Relaxed surfaces of InHf2ZrS6 (R-3)

Miller indices refer to the conventional cell with roughly a = 6.3 Å, c = 23.0 Å. A slab's termination, or an adsorbate's site, needn't be the most stable one. Unless it was free, the lattice is the bulk crystal's, which may come from another functional.

A (0001) slab (8 Hf, 4 In, 24 S and 4 Zr atoms), relaxed in r2SCAN+rVV10:
40
Lattice="6.2551 0 0 0 10.8342 0 0 0 30.3021" pbc="T T F"
In 0.002 0.008 7.833
S 2.09 3.606 9.823
S 5.206 5.408 9.812
S 2.104 7.233 9.819
S 5.221 9.084 9.849
S 5.235 1.762 9.854
S 2.041 10.828 9.856
Hf 0.01 3.631 11.24
Hf 3.13 5.416 11.272
Zr 0.008 7.209 11.302
Hf 3.118 9.013 11.278
Zr 3.118 1.817 11.351
Hf 0.003 0.002 11.46
S 1.016 1.851 12.834
S 4.197 3.647 12.775
S 1.061 5.393 12.774
S 4.15 7.217 12.771
S 1.07 9.014 12.83
S 4.147 10.8 12.83
In 6.218 3.692 15.127
In 3.165 8.948 15.175
S 5.236 1.839 17.472
S 2.057 3.625 17.472
S 5.233 5.423 17.532
S 2.067 7.247 17.529
S 5.186 8.993 17.527
S 2.112 10.789 17.468
Hf 3.125 1.804 18.842
Hf 0.01 3.627 19.024
Zr 3.119 5.431 19
Hf 6.253 7.224 19.03
Zr 0.009 10.822 18.951
Hf 3.118 9.009 19.062
S 4.148 0.043 20.448
S 1.087 1.812 20.446
S 4.161 3.556 20.453
S 1.024 5.407 20.483
S 4.177 7.231 20.49
S 1.038 9.034 20.479
In 3.125 1.798 22.469

A (0001) slab (4 Hf, 2 In, 12 S and 2 Zr atoms), relaxed in r2SCAN+rVV10 with the first 7 atoms held:
20
Lattice="6.2551 0 0 -3.1276 5.4171 0 0 0 27.9607" pbc="T T F"
In 0 3.611 12.81
S -1.036 1.834 15.151
S 2.057 3.603 15.151
S -1.021 5.397 15.151
Zr 0 0 16.635
Hf 3.128 1.806 16.569
Hf 0 3.611 16.701
S -1.027 1.79 7.516
S 2.091 3.633 7.516
S -1.064 5.411 7.516
Hf 0 3.611 8.905
Hf 0 0 8.99
Zr 3.128 1.806 8.978
S 1.018 1.818 10.457
S -2.062 3.626 10.457
S 1.044 5.39 10.457
S 4.148 0.02 18.153
S 1.07 1.815 18.153
S 4.164 3.583 18.153
In 3.128 1.806 20.121
